Relaxed point defects in Er4WN4 (I4/m)

Each is one defect in a periodic cell, named by the atoms that it adds and removes. Nearby atoms may have rearranged, and its site needn't be the most stable one. Unless it was free, the lattice is the bulk crystal's, which may come from another functional.

O in place of one N atom (Er32N31OW8, net moment 1.2 μB), relaxed in r2SCAN:
72
Lattice="0 0 -9.711 -7.262 7.2687 0 7.2699 7.2766 0" pbc="T T T"
Er 0.739 2.192 -7.296
N -1.566 2.978 -7.281
N 1.568 4.316 -7.296
Er -0.738 5.096 -7.284
N -2.972 5.709 -7.278
N 4.303 5.721 -7.293
Er -5.087 6.53 -7.283
Er 2.193 6.539 -7.275
Er -2.192 8.013 -7.265
Er 5.097 8.017 -7.29
N -4.301 8.831 -7.281
N 2.966 8.808 -7.29
Er 0.74 9.446 -7.282
N -1.563 10.245 -7.278
W -3.619 10.905 -7.28
W 3.638 10.909 -7.306
N 1.569 11.569 -7.278
Er -0.723 12.355 -7.283
W -0.005 0.004 -4.856
N 0.667 2.079 -4.856
Er -1.448 2.898 -4.856
Er 1.451 4.377 -4.856
N -0.67 5.19 -4.856
Er -2.895 5.818 -4.856
Er 4.377 5.818 -4.856
N -5.199 6.608 -4.856
N 2.086 6.603 -4.856
W 0.013 7.271 -4.856
N -2.078 7.933 -4.856
N 5.209 7.938 -4.856
Er -4.372 8.73 -4.856
Er 2.904 8.725 -4.856
N 0.679 9.354 -4.856
Er -1.441 10.165 -4.856
Er 1.455 11.642 -4.856
N -0.659 12.465 -4.856
Er 0.739 2.192 -2.415
N -1.566 2.978 -2.43
N 1.568 4.316 -2.415
Er -0.738 5.096 -2.427
N -2.972 5.709 -2.433
N 4.303 5.721 -2.418
Er -5.087 6.53 -2.428
Er 2.193 6.539 -2.436
Er -2.192 8.013 -2.446
Er 5.097 8.017 -2.421
N -4.301 8.831 -2.43
N 2.966 8.808 -2.421
Er 0.74 9.446 -2.429
N -1.563 10.245 -2.433
W -3.619 10.905 -2.431
W 3.638 10.909 -2.405
N 1.569 11.569 -2.433
Er -0.723 12.355 -2.428
N 0.686 2.129 0
Er -1.446 2.894 0
Er 1.465 4.363 0
N -0.641 5.253 0
Er -2.921 5.805 0
Er 4.437 5.826 0
N -5.191 6.596 0
O 2.217 6.556 0
W -7.236 7.274 0
W -0.154 7.32 0
N -2.087 7.937 0
N 5.178 7.952 0
Er -4.371 8.717 0
Er 2.915 8.73 0
N 0.651 9.297 0
Er -1.455 10.191 0
Er 1.454 11.641 0
N -0.657 12.447 0
